Relaxed surfaces of Al7Ga2Mn8Sn (P4/nmm)

Miller indices refer to the conventional cell with roughly a = 3.9 Å, c = 35.1 Å. A slab's termination, or an adsorbate's site, needn't be the most stable one. Unless it was free, the lattice is the bulk crystal's, which may come from another functional.

A (001) slab (14 Al, 4 Ga, 16 Mn and 2 Sn atoms), relaxed in r2SCAN:
36
Lattice="3.9288 0 0 0 3.9288 0 0 0 47.3416" pbc="T T F"
Sn 1.964 0 7.189
Ga 0 0 9.289
Ga 1.964 1.964 9.289
Mn 1.964 0 11.096
Mn 0 1.964 11.132
Al 0 0 12.925
Al 1.964 1.964 12.925
Mn 1.964 0 14.732
Mn 0 1.964 14.701
Al 0 0 16.509
Al 1.964 1.964 16.509
Mn 1.964 0 18.3
Mn 0 1.964 18.299
Al 0 0 20.09
Al 1.964 1.964 20.09
Mn 1.964 0 21.88
Mn 0 1.964 21.885
Al 0 0 23.671
Al 1.964 1.964 23.671
Mn 1.964 0 25.457
Mn 0 1.964 25.461
Al 0 0 27.252
Al 1.964 1.964 27.252
Mn 1.964 0 29.042
Mn 0 1.964 29.041
Al 0 0 30.832
Al 1.964 1.964 30.832
Mn 1.964 0 32.64
Mn 0 1.964 32.609
Al 0 0 34.417
Al 1.964 1.964 34.417
Mn 1.964 0 36.21
Mn 0 1.964 36.246
Ga 0 0 38.053
Ga 1.964 1.964 38.053
Sn 0 1.964 40.151

A (101) slab (42 Al, 12 Ga, 48 Mn and 6 Sn atoms), relaxed in r2SCAN:
108
Lattice="3.9288 0 0 0 35.205 0 0 0 27.2539" pbc="T T F"
Ga 0 20.613 7.143
Mn 1.964 22.322 7.37
Al 0 24.085 7.582
Mn 1.964 25.861 7.724
Al 0 27.631 7.957
Mn 1.964 29.406 8.111
Al 0 31.172 8.337
Mn 1.964 32.957 8.482
Al 0 34.73 8.703
Mn 1.964 1.312 8.847
Sn 0 18.221 8.922
Al 0 3.094 9.075
Ga 1.964 20.321 9.078
Mn 1.964 4.892 9.22
Mn 0 22.125 9.399
Al 0 6.689 9.464
Mn 1.964 8.501 9.625
Al 1.964 23.898 9.553
Mn 0 25.65 9.736
Al 0 10.287 9.897
Al 1.964 27.414 9.922
Mn 1.964 12.094 10.088
Mn 0 29.187 10.119
Ga 0 13.849 10.29
Al 1.964 30.968 10.299
Sn 1.964 15.861 10.469
Mn 0 32.751 10.491
Al 1.964 34.528 10.667
Mn 0 1.102 10.855
Al 1.964 2.886 11.032
Ga 0 20.066 11.055
Mn 0 4.675 11.222
Mn 1.964 21.873 11.339
Al 1.964 6.465 11.409
Al 0 23.684 11.524
Mn 0 8.264 11.621
Mn 1.964 25.443 11.733
Al 1.964 10.044 11.837
Al 0 27.206 11.903
Mn 0 11.858 12.077
Mn 1.964 28.976 12.106
Ga 1.964 13.662 12.301
Al 0 30.757 12.275
Mn 1.964 32.539 12.476
Sn 0 17.642 12.633
Al 0 34.322 12.641
Mn 1.964 0.896 12.842
Al 0 2.681 13.006
Ga 1.964 19.79 13.019
Mn 1.964 4.461 13.205
Mn 0 21.633 13.225
Al 0 6.24 13.377
Al 1.964 23.437 13.472
Mn 1.964 8.011 13.589
Mn 0 25.222 13.665
Al 0 9.795 13.783
Al 1.964 26.992 13.876
Mn 1.964 11.599 14.031
Mn 0 28.771 14.048
Ga 0 13.442 14.238
Al 1.964 30.551 14.246
Mn 0 32.336 14.409
Sn 1.964 15.59 14.628
Al 1.964 34.115 14.61
Mn 0 0.693 14.775
Al 1.964 2.475 14.976
Ga 0 19.572 14.957
Mn 0 4.255 15.147
Mn 1.964 21.375 15.179
Al 1.964 6.025 15.35
Al 0 23.19 15.419
Mn 0 7.788 15.521
Mn 1.964 24.969 15.634
Al 1.964 9.547 15.731
Al 0 26.768 15.845
Mn 0 11.357 15.917
Mn 1.964 28.558 16.031
Ga 1.964 13.164 16.201
Al 0 30.346 16.22
Mn 1.964 32.13 16.397
Al 0 33.909 16.585
Mn 1.964 0.48 16.76
Sn 0 17.374 16.79
Al 0 2.263 16.952
Ga 1.964 19.386 16.968
Mn 1.964 4.044 17.133
Mn 0 21.14 17.168
Al 0 5.817 17.331
Al 1.964 22.947 17.359
Mn 1.964 7.58 17.518
Mn 0 24.734 17.63
Al 0 9.332 17.702
Al 1.964 26.545 17.79
Mn 1.964 11.105 17.857
Mn 0 28.341 18.033
Ga 0 12.91 18.178
Al 1.964 30.139 18.177
Sn 1.964 15.011 18.331
Mn 0 31.921 18.405
Al 1.964 33.707 18.548
Mn 0 0.275 18.77
Al 1.964 2.059 18.915
Mn 0 3.825 19.141
Al 1.964 5.599 19.296
Mn 0 7.369 19.529
Al 1.964 9.145 19.672
Mn 0 10.908 19.886
Ga 1.964 12.619 20.112

A (115) slab (70 Al, 20 Ga, 80 Mn and 10 Sn atoms, net moment 0.6 μB), relaxed in r2SCAN with the first 72 atoms held:
180
Lattice="5.5562 0 0 2.7781 37.6418 0 0 0 27.9517" pbc="T T F"
Sn 1.389 13.564 11.467
Mn 4.167 21.614 11.674
Mn 6.945 21.616 11.675
Mn 4.167 29.309 11.74
Mn 6.945 29.309 11.74
Mn 4.167 37.007 11.807
Mn 6.945 37.005 11.807
Mn 1.389 7.066 11.876
Mn 4.167 7.084 11.883
Al 2.778 19.437 12.304
Al 5.556 19.437 12.304
Al 2.778 27.129 12.369
Al 5.556 27.129 12.369
Al 2.778 34.827 12.437
Al 5.556 34.827 12.437
Al 2.778 4.878 12.502
Al 5.556 4.878 12.502
Mn 1.389 17.248 12.93
Mn 4.167 17.231 12.923
Mn 6.945 24.95 12.998
Mn 4.167 24.951 12.999
Mn 1.389 2.699 13.131
Mn 4.167 2.7 13.132
Mn 4.167 32.647 13.066
Mn 6.945 32.647 13.065
Sn 1.389 10.751 13.339
Ga 2.778 15.035 13.546
Ga 5.556 15.035 13.546
Al 2.778 22.769 13.627
Al 5.556 22.769 13.627
Al 2.778 30.466 13.694
Al 5.556 30.466 13.694
Al 2.778 0.52 13.761
Al 5.556 0.52 13.761
Ga 2.778 8.254 13.842
Ga 5.556 8.254 13.842
Sn 4.167 12.539 14.049
Mn 4.167 20.591 14.257
Mn 6.945 20.589 14.256
Mn 4.167 28.284 14.322
Mn 6.945 28.284 14.322
Mn 4.167 35.98 14.389
Mn 6.945 35.982 14.389
Mn 4.167 6.041 14.458
Mn 1.389 6.059 14.465
Al 2.778 18.412 14.886
Al 5.556 18.412 14.886
Al 2.778 26.104 14.951
Al 5.556 26.104 14.951
Al 2.778 33.802 15.019
Al 5.556 33.802 15.019
Al 2.778 3.852 15.084
Al 5.556 3.852 15.084
Mn 1.389 16.206 15.505
Mn 4.167 16.223 15.512
Mn 4.167 23.924 15.58
Mn 6.945 23.926 15.581
Mn 4.167 31.622 15.647
Mn 6.945 31.622 15.648
Mn 1.389 1.675 15.714
Mn 4.167 1.674 15.713
Sn 4.167 9.726 15.921
Ga 2.778 14.01 16.128
Ga 5.556 14.01 16.128
Al 2.778 21.744 16.209
Al 5.556 21.744 16.209
Al 2.778 29.44 16.276
Al 5.556 29.44 16.276
Al 2.778 37.137 16.343
Al 5.556 37.137 16.343
Ga 2.778 7.229 16.424
Ga 5.556 7.229 16.424
Al 2.776 21.496 7.161
Al 5.559 21.496 7.161
Al 2.778 29.223 7.213
Al 5.556 29.223 7.213
Mn 4.167 19.31 7.74
Mn 6.946 19.297 7.747
Mn 4.167 27.027 7.802
Mn 6.946 27.026 7.801
Mn 1.389 4.796 7.979
Mn 4.168 4.791 7.982
Ga 2.75 17.162 8.293
Ga 5.584 17.163 8.294
Al 2.779 24.777 8.337
Al 5.555 24.776 8.337
Al 2.78 2.566 8.503
Al 5.555 2.567 8.503
Sn 1.389 12.63 8.549
Ga 2.804 10.23 8.581
Ga 5.531 10.23 8.58
Al 2.778 32.554 8.553
Al 5.557 32.554 8.553
Sn 4.167 14.734 8.749
Mn 6.945 22.651 9.048
Mn 4.167 22.65 9.051
Mn 4.167 30.405 9.097
Mn 6.945 30.405 9.097
Mn 1.389 0.368 9.189
Mn 4.168 0.367 9.191
Mn 1.389 8.067 9.203
Mn 4.168 8.052 9.151
Al 2.776 20.479 9.723
Al 5.559 20.479 9.723
Al 2.778 35.786 9.732
Al 5.557 35.786 9.731
Al 2.778 28.208 9.777
Al 5.556 28.208 9.777
Al 2.78 5.914 9.934
Al 5.555 5.913 9.934
Mn 1.389 18.289 10.397
Mn 4.168 18.29 10.377
Mn 4.167 25.98 10.41
Mn 6.945 25.98 10.411
Mn 4.167 33.663 10.459
Mn 6.945 33.664 10.46
Mn 1.389 3.722 10.57
Mn 4.167 3.724 10.577
Sn 4.168 11.741 10.737
Ga 2.779 16.077 10.898
Ga 5.557 16.077 10.898
Al 2.778 23.792 11.011
Al 5.556 23.792 11.011
Al 2.778 31.482 11.103
Al 5.557 31.482 11.103
Al 2.779 1.562 11.163
Al 5.556 1.562 11.163
Ga 2.776 9.26 11.21
Ga 5.559 9.26 11.209
Sn 1.39 11.53 16.639
Mn 4.167 19.575 16.807
Mn 6.945 19.573 16.8
Mn 4.167 27.272 16.889
Mn 6.945 27.271 16.888
Mn 1.389 5.02 17.003
Mn 4.167 5.019 16.982
Mn 4.167 34.952 16.983
Mn 6.946 34.952 16.983
Al 2.777 17.378 17.453
Al 5.557 17.378 17.453
Al 2.779 25.096 17.531
Al 5.556 25.096 17.531
Al 2.778 32.744 17.624
Al 5.556 32.744 17.624
Al 2.78 2.827 17.657
Al 5.554 2.827 17.657
Mn 4.168 15.202 18.146
Mn 1.389 15.216 18.198
Mn 4.167 30.563 18.215
Mn 6.945 30.564 18.214
Mn 1.389 0.65 18.307
Mn 4.168 0.649 18.309
Mn 4.168 22.936 18.279
Mn 6.945 22.937 18.276
Sn 1.389 8.557 18.596
Sn 4.169 10.65 18.839
Ga 2.756 13.049 18.775
Ga 5.581 13.049 18.776
Al 2.777 20.703 18.853
Al 5.558 20.703 18.854
Al 2.778 28.34 18.876
Al 5.557 28.34 18.876
Ga 2.809 6.143 19.071
Ga 5.526 6.143 19.071
Al 2.78 36.181 19.051
Al 5.555 36.18 19.051
Mn 1.389 18.499 19.402
Mn 4.167 18.494 19.403
Mn 4.167 26.165 19.53
Mn 6.945 26.162 19.529
Mn 1.389 3.995 19.641
Mn 4.167 4.007 19.632
Mn 4.167 33.954 19.595
Mn 6.945 33.955 19.595
Al 2.781 1.797 20.209
Al 5.554 1.798 20.209
Al 2.779 31.756 20.279
Al 5.556 31.756 20.278
Mn 4.167 29.539 20.801
Mn 6.946 29.539 20.8

A (102) slab (42 Al, 12 Ga, 48 Mn and 6 Sn atoms), relaxed in r2SCAN:
108
Lattice="3.9288 0 0 0 35.8566 0 0 0 30.1728" pbc="T T F"
Ga 0 20.407 7.12
Mn 1.964 22.075 7.52
Al 0 23.77 7.976
Mn 1.964 25.486 8.326
Sn 0 17.873 8.56
Al 0 27.197 8.721
Ga 1.964 19.869 8.991
Mn 1.964 28.919 9.079
Mn 0 21.572 9.541
Al 0 30.629 9.487
Mn 1.964 32.372 9.821
Al 1.964 23.335 9.906
Al 0 34.101 10.231
Mn 0 25.056 10.297
Mn 1.964 -0.002 10.562
Al 1.964 26.761 10.674
Al 0 1.737 10.982
Ga 0 19.33 10.96
Mn 0 28.475 11.057
Mn 1.964 3.508 11.321
Mn 1.964 21.12 11.441
Al 1.964 30.21 11.427
Al 0 5.262 11.767
Al 0 22.889 11.837
Mn 0 31.953 11.807
Mn 1.964 7.048 12.125
Al 1.964 33.688 12.167
Mn 1.964 24.6 12.253
Sn 0 16.754 12.454
Mn 0 35.428 12.543
Al 0 8.801 12.614
Al 0 26.327 12.626
Al 1.964 1.316 12.908
Ga 1.964 18.856 12.88
Mn 1.964 10.578 13.033
Mn 1.964 28.047 13.018
Mn 0 3.067 13.29
Mn 0 20.651 13.283
Al 0 29.786 13.374
Ga 0 12.306 13.466
Al 1.964 4.822 13.675
Al 1.964 22.417 13.747
Mn 1.964 31.525 13.761
Sn 1.964 14.304 13.994
Mn 0 6.59 14.092
Al 0 33.268 14.114
Mn 0 24.164 14.152
Al 1.964 8.322 14.515
Mn 1.964 35.005 14.501
Al 1.964 25.887 14.564
Ga 0 18.44 14.783
Al 0 0.894 14.853
Mn 0 27.628 14.93
Mn 0 10.069 14.965
Mn 1.964 2.633 15.24
Mn 1.964 20.196 15.211
Al 1.964 29.367 15.316
Ga 1.964 11.825 15.399
Al 0 4.374 15.606
Al 0 21.941 15.66
Mn 0 31.113 15.668
Mn 1.964 6.097 16.019
Mn 1.964 23.672 16.08
Al 1.964 32.85 16.055
Sn 0 15.961 16.192
Al 0 7.844 16.425
Mn 0 34.592 16.407
Al 0 25.44 16.495
Ga 1.964 17.961 16.716
Al 1.964 0.475 16.795
Mn 1.964 9.61 16.892
Mn 1.964 27.195 16.879
Mn 0 19.687 17.144
Mn 0 2.213 17.151
Ga 0 11.403 17.3
Al 0 28.946 17.261
Al 1.964 3.933 17.545
Al 1.964 21.464 17.561
Mn 1.964 30.69 17.626
Sn 1.964 13.503 17.737
Mn 0 5.66 17.918
Mn 0 23.217 18.048
Al 0 32.43 18.002
Al 1.964 7.37 18.335
Al 1.964 25.002 18.403
Mn 1.964 34.165 18.362
Al 0 0.05 18.742
Mn 0 9.137 18.733
Mn 0 26.755 18.848
Mn 1.964 1.784 19.112
Ga 1.964 10.927 19.219
Al 1.964 28.525 19.187
Al 0 3.498 19.497
Mn 0 30.264 19.607
Mn 1.964 5.202 19.875
Al 1.964 32.017 19.938
Al 0 6.923 20.266
Mn 0 33.744 20.348
Mn 1.964 8.685 20.632
Al 1.964 35.487 20.682
Mn 0 1.34 21.091
Ga 0 10.388 21.184
Al 1.964 3.06 21.449
Sn 1.964 12.382 21.623
Mn 0 4.771 21.845
Al 1.964 6.487 22.196
Mn 0 8.18 22.652
Ga 1.964 9.847 23.058

A (101) slab (42 Al, 12 Ga, 48 Mn and 6 Sn atoms), relaxed in r2SCAN:
108
Lattice="3.9288 0 0 0 35.205 0 0 0 27.7304" pbc="T T F"
Sn 0 19.214 6.724
Ga 1.964 21.063 6.897
Mn 0 22.23 7.713
Al 1.964 23.921 7.797
Mn 0 25.708 7.921
Al 1.964 27.499 8.135
Mn 0 29.271 8.282
Al 1.964 31.025 8.533
Mn 0 32.793 8.693
Al 1.964 34.549 8.928
Mn 0 1.113 9.082
Al 1.964 2.88 9.313
Ga 0 20.144 9.328
Mn 0 4.661 9.475
Mn 1.964 21.959 9.594
Al 1.964 6.437 9.728
Al 0 23.767 9.77
Mn 0 8.243 9.909
Mn 1.964 25.536 9.929
Al 0 27.295 10.104
Al 1.964 10.03 10.196
Mn 1.964 29.041 10.307
Mn 0 11.797 10.43
Al 0 30.799 10.502
Ga 1.964 13.512 10.585
Mn 1.964 32.565 10.71
Al 0 34.331 10.898
Mn 1.964 0.89 11.096
Sn 0 17.786 11.128
Ga 1.964 19.887 11.228
Al 0 2.659 11.28
Mn 1.964 4.427 11.479
Mn 0 21.719 11.489
Al 0 6.201 11.68
Al 1.964 23.552 11.705
Mn 1.964 7.981 11.902
Mn 0 25.323 11.912
Al 0 9.736 12.144
Al 1.964 27.079 12.097
Mn 0 28.819 12.308
Mn 1.964 11.494 12.423
Ga 0 13.355 12.537
Al 1.964 30.575 12.486
Mn 0 32.342 12.7
Sn 1.964 15.5 12.779
Al 1.964 34.112 12.878
Mn 0 0.673 13.089
Ga 0 19.667 13.226
Al 1.964 2.441 13.264
Mn 1.964 21.496 13.389
Mn 0 4.198 13.469
Al 0 23.321 13.626
Al 1.964 5.954 13.652
Mn 1.964 25.089 13.845
Mn 0 7.709 13.883
Al 1.964 9.476 14.103
Al 0 26.843 14.076
Mn 0 11.302 14.34
Mn 1.964 28.599 14.26
Ga 1.964 13.131 14.504
Al 0 30.356 14.465
Mn 1.964 32.125 14.64
Sn 0 17.297 14.947
Al 0 33.891 14.85
Mn 1.964 0.455 15.029
Al 0 2.222 15.243
Ga 1.964 19.443 15.193
Mn 0 21.304 15.306
Mn 1.964 3.979 15.421
Al 0 5.718 15.632
Al 1.964 23.061 15.585
Mn 1.964 7.474 15.816
Mn 0 24.816 15.827
Al 0 9.246 16.023
Al 1.964 26.596 16.049
Mn 1.964 11.079 16.24
Mn 0 28.371 16.25
Al 1.964 30.139 16.449
Ga 0 12.911 16.502
Sn 1.964 15.011 16.604
Mn 0 31.907 16.632
Al 1.964 33.672 16.831
Mn 0 0.232 17.019
Ga 0 19.286 17.144
Al 1.964 1.999 17.227
Mn 1.964 21.001 17.299
Mn 0 3.757 17.421
Al 0 22.768 17.533
Al 1.964 5.502 17.625
Mn 0 7.262 17.8
Mn 1.964 24.554 17.82
Al 1.964 9.031 17.958
Al 0 26.36 18.001
Mn 0 10.838 18.135
Mn 1.964 28.137 18.254
Ga 1.964 12.654 18.401
Al 0 29.917 18.415
Mn 1.964 31.685 18.647
Al 0 33.453 18.8
Mn 1.964 0.004 19.035
Al 0 1.772 19.196
Mn 1.964 3.526 19.447
Al 0 5.298 19.594
Mn 1.964 7.09 19.808
Al 0 8.877 19.932
Mn 1.964 10.568 20.016
Ga 0 11.734 20.832
Sn 1.964 13.583 21.006

A (115) slab (70 Al, 20 Ga, 80 Mn and 10 Sn atoms, net moment 1 μB), relaxed in r2SCAN with the first 66 atoms held:
180
Lattice="5.5562 0 0 2.7781 37.6418 0 0 0 26.9827" pbc="T T F"
Al 2.778 21.487 11.269
Al 5.556 21.487 11.269
Al 2.778 29.179 11.334
Al 5.556 29.179 11.334
Al 2.778 36.878 11.402
Al 5.556 36.878 11.402
Al 2.778 6.928 11.467
Al 5.556 6.928 11.467
Mn 4.167 19.281 11.888
Mn 6.945 19.299 11.895
Mn 4.167 27.001 11.964
Mn 6.945 27 11.963
Mn 4.167 34.698 12.031
Mn 6.945 34.697 12.031
Mn 1.389 4.749 12.096
Mn 4.167 4.75 12.097
Sn 1.389 12.801 12.304
Ga 2.778 17.086 12.511
Ga 5.556 17.086 12.511
Al 2.778 24.819 12.592
Al 5.556 24.819 12.592
Al 2.778 2.571 12.726
Al 5.556 2.571 12.726
Al 2.778 32.516 12.659
Al 5.556 32.516 12.659
Ga 2.778 10.304 12.807
Ga 5.556 10.304 12.807
Sn 4.167 14.589 13.014
Mn 4.167 22.641 13.222
Mn 6.945 22.64 13.221
Mn 4.167 30.334 13.287
Mn 6.945 30.335 13.287
Mn 1.389 0.389 13.354
Mn 4.167 0.39 13.355
Mn 1.389 8.109 13.43
Mn 4.167 8.091 13.423
Al 2.778 20.462 13.851
Al 5.556 20.462 13.851
Al 2.778 28.154 13.916
Al 5.556 28.154 13.916
Al 2.778 5.903 14.049
Al 5.556 5.903 14.049
Al 2.778 35.853 13.984
Al 5.556 35.853 13.984
Mn 1.389 18.256 14.47
Mn 4.167 18.274 14.477
Mn 4.167 25.975 14.545
Mn 6.945 25.976 14.546
Mn 4.167 33.672 14.613
Mn 6.945 33.673 14.613
Mn 1.389 3.725 14.679
Mn 4.167 3.724 14.678
Sn 4.167 11.776 14.886
Ga 2.778 16.061 15.093
Ga 5.556 16.061 15.093
Al 2.778 23.794 15.174
Al 5.556 23.794 15.174
Al 2.778 31.491 15.241
Al 5.556 31.491 15.241
Al 2.778 1.545 15.308
Al 5.556 1.545 15.308
Ga 2.778 9.279 15.389
Ga 5.556 9.279 15.389
Sn 1.389 13.564 15.596
Mn 4.167 21.614 15.803
Mn 6.945 21.616 15.804
Ga 2.734 19.217 7.385
Ga 5.601 19.217 7.385
Ga 2.786 12.197 7.518
Ga 5.548 12.197 7.518
Sn 1.389 14.64 7.536
Al 2.778 26.942 7.464
Al 5.556 26.942 7.464
Al 2.778 34.628 7.527
Al 5.556 34.628 7.527
Al 2.778 4.691 7.602
Al 5.556 4.691 7.602
Sn 4.167 16.697 7.846
Mn 4.167 24.733 8.012
Mn 6.945 24.735 8.018
Mn 4.167 32.422 8.09
Mn 6.945 32.422 8.091
Mn 1.389 2.481 8.152
Mn 4.167 2.482 8.153
Mn 1.389 10.115 8.31
Mn 4.167 10.115 8.287
Al 2.777 22.499 8.592
Al 5.557 22.499 8.592
Al 2.778 30.169 8.633
Al 5.557 30.169 8.633
Al 2.779 0.226 8.705
Al 5.555 0.226 8.705
Al 2.781 7.89 8.769
Al 5.554 7.89 8.769
Mn 4.167 20.346 9.284
Mn 6.945 20.34 9.303
Mn 4.167 28.057 9.366
Mn 6.945 28.057 9.364
Mn 4.167 35.752 9.429
Mn 6.945 35.752 9.429
Mn 1.389 5.793 9.518
Mn 4.167 5.798 9.515
Sn 4.167 13.857 9.536
Ga 2.78 18.111 9.921
Ga 5.555 18.111 9.921
Al 2.778 25.876 10.007
Al 5.556 25.876 10.007
Al 2.778 3.619 10.146
Al 5.556 3.619 10.146
Al 2.778 33.571 10.075
Al 5.556 33.571 10.075
Ga 2.783 11.335 10.24
Ga 5.551 11.335 10.24
Sn 1.389 15.564 10.469
Mn 4.167 23.669 10.649
Mn 6.945 23.669 10.65
Mn 4.167 31.352 10.703
Mn 6.945 31.353 10.703
Mn 1.389 1.403 10.769
Mn 4.167 1.404 10.77
Mn 1.389 9.076 10.841
Mn 4.167 9.126 10.867
Mn 4.167 29.293 15.878
Mn 6.945 29.293 15.877
Mn 4.167 36.989 15.949
Mn 6.945 36.99 15.95
Mn 1.389 7.058 15.98
Mn 4.167 7.061 15.96
Al 2.778 19.457 16.475
Al 5.556 19.457 16.475
Al 2.78 4.878 16.644
Al 5.554 4.878 16.644
Al 2.778 27.133 16.556
Al 5.556 27.133 16.556
Al 2.778 34.826 16.625
Al 5.556 34.826 16.625
Mn 4.167 17.248 17.003
Mn 1.389 17.259 16.996
Mn 4.167 24.954 17.095
Mn 6.945 24.953 17.094
Mn 1.389 2.705 17.232
Mn 4.167 2.704 17.23
Mn 4.167 32.639 17.163
Mn 6.945 32.64 17.163
Sn 1.389 10.623 17.55
Ga 2.759 15.014 17.736
Ga 5.575 15.014 17.736
Al 2.779 22.765 17.728
Al 5.555 22.765 17.728
Sn 4.167 12.59 17.822
Al 2.778 30.446 17.803
Al 5.556 30.446 17.803
Al 2.777 0.507 17.882
Al 5.557 0.507 17.882
Ga 2.811 8.216 18.04
Ga 5.523 8.216 18.04
Mn 4.167 20.637 18.51
Mn 6.945 20.646 18.52
Mn 1.389 6.087 18.623
Mn 4.167 6.093 18.613
Mn 4.167 28.31 18.611
Mn 6.945 28.312 18.613
Mn 4.167 36.007 18.676
Mn 6.945 36.008 18.679
Al 2.782 18.416 19.07
Al 5.553 18.416 19.07
Al 2.778 26.063 19.167
Al 5.556 26.063 19.167
Al 2.779 33.757 19.237
Al 5.556 33.757 19.237
Al 2.781 3.879 19.295
Al 5.554 3.879 19.295
Mn 1.389 16.221 19.598
Mn 4.167 16.193 19.597
Mn 4.167 23.847 19.696
Mn 6.945 23.85 19.696
Mn 1.389 1.657 19.828
Mn 4.167 1.653 19.829
Mn 4.167 31.541 19.767
Mn 6.945 31.541 19.766

A (114) slab (56 Al, 16 Ga, 64 Mn and 8 Sn atoms, net moment 1.4 μB), relaxed in r2SCAN with the first 55 atoms held:
144
Lattice="5.5562 0 0 0 36.7075 0 0 0 24.7014" pbc="T T F"
Al 0 33.343 10.398
Al 2.778 33.343 10.398
Mn 1.389 20.105 10.566
Mn 4.167 20.087 10.56
Mn 1.389 2.187 10.704
Mn 4.167 2.186 10.704
Al 0 25.661 10.873
Al 2.778 25.661 10.873
Al 0 7.735 11.009
Al 2.778 7.735 11.009
Mn 1.389 31.212 11.179
Mn 4.167 31.211 11.178
Ga 0 17.941 11.336
Ga 2.778 17.941 11.336
Sn 1.389 13.653 11.431
Al 0 0.058 11.485
Al 2.778 0.058 11.485
Mn 1.389 23.531 11.654
Mn 4.167 23.533 11.654
Mn 1.389 5.606 11.79
Mn 4.167 5.607 11.79
Sn 4.167 15.486 12.013
Al 0 29.081 11.959
Al 2.778 29.081 11.959
Ga 0 11.197 12.109
Ga 2.778 11.197 12.109
Mn 1.389 34.635 12.266
Mn 4.167 34.634 12.266
Al 0 21.403 12.436
Al 2.778 21.403 12.436
Al 0 3.477 12.571
Al 2.778 3.477 12.571
Mn 1.389 26.953 12.741
Mn 4.167 26.951 12.74
Mn 4.167 9.033 12.879
Mn 1.389 9.051 12.884
Al 0 32.502 13.046
Al 2.778 32.502 13.046
Mn 1.389 19.246 13.208
Mn 4.167 19.264 13.214
Mn 1.389 1.345 13.351
Mn 4.167 1.346 13.352
Al 0 24.82 13.521
Al 2.778 24.82 13.521
Al 0 6.894 13.657
Al 2.778 6.894 13.657
Mn 1.389 30.37 13.826
Mn 4.167 30.371 13.826
Ga 0 17.1 13.984
Ga 2.778 17.1 13.984
Sn 4.167 12.812 14.079
Al 0 35.924 14.133
Al 2.778 35.924 14.133
Mn 1.389 22.692 14.302
Mn 4.167 22.69 14.302
Al 2.779 23.117 7.164
Al 5.555 23.117 7.164
Al 2.78 5.227 7.308
Al 5.554 5.227 7.308
Mn 1.389 28.648 7.456
Mn 4.167 28.647 7.454
Mn 1.389 10.655 7.589
Mn 4.167 10.679 7.606
Al 0 34.254 7.789
Al 2.778 34.254 7.789
Mn 1.389 20.968 7.889
Mn 4.167 20.952 7.875
Mn 1.389 3.06 8.018
Mn 4.167 3.061 8.021
Al 0.001 26.473 8.119
Al 2.777 26.473 8.119
Al 2.784 8.501 8.26
Al 5.55 8.501 8.26
Mn 1.389 32.063 8.422
Mn 4.167 32.064 8.425
Ga 2.805 18.851 8.576
Ga 5.529 18.851 8.576
Al 0 0.853 8.725
Al 2.778 0.853 8.725
Mn 1.389 24.397 8.973
Mn 4.167 24.403 8.971
Mn 1.389 6.467 9.131
Mn 4.167 6.474 9.136
Sn 4.167 14.434 9.187
Sn 1.389 16.476 9.263
Al 0 29.948 9.312
Al 2.778 29.948 9.312
Ga 0.027 12.029 9.352
Ga 2.752 12.029 9.352
Mn 1.389 35.492 9.606
Mn 4.167 35.492 9.606
Al 2.782 22.263 9.785
Al 5.552 22.263 9.785
Al 0 4.343 9.923
Al 2.778 4.343 9.923
Mn 1.389 27.782 10.114
Mn 4.167 27.78 10.115
Mn 1.389 9.856 10.256
Mn 4.167 9.879 10.278
Mn 1.389 4.772 14.407
Mn 4.167 4.775 14.409
Al 0 28.239 14.641
Al 2.778 28.239 14.641
Ga 0.002 10.306 14.779
Ga 2.776 10.306 14.779
Sn 1.389 14.598 14.773
Mn 1.389 33.783 14.873
Mn 4.167 33.783 14.874
Al 2.78 20.544 15.084
Al 5.554 20.544 15.084
Al 0.001 2.627 15.199
Al 2.777 2.627 15.199
Mn 1.389 26.089 15.412
Mn 4.167 26.09 15.411
Mn 1.389 8.119 15.58
Mn 4.167 8.122 15.553
Al 0 31.629 15.688
Al 2.778 31.629 15.688
Mn 4.167 18.419 15.864
Mn 1.389 18.482 16.026
Mn 1.389 0.534 16.121
Mn 4.167 0.534 16.123
Al 0 24.024 16.283
Al 2.778 24.024 16.283
Al 2.781 6.029 16.405
Al 5.553 6.029 16.405
Mn 1.389 29.528 16.609
Mn 4.167 29.527 16.611
Sn 1.389 11.871 16.75
Ga 0.007 16.345 16.668
Ga 2.771 16.345 16.668
Al 0 35.05 16.845
Al 2.778 35.05 16.845
Sn 4.167 13.922 16.904
Mn 1.389 21.841 16.945
Mn 4.167 21.846 16.941
Mn 1.389 3.864 17.088
Mn 4.167 3.859 17.087
Al 0 27.327 17.236
Al 2.778 27.327 17.236
Ga 2.829 9.408 17.371
Ga 5.505 9.408 17.371
Mn 1.389 32.893 17.552
Mn 4.167 32.894 17.552
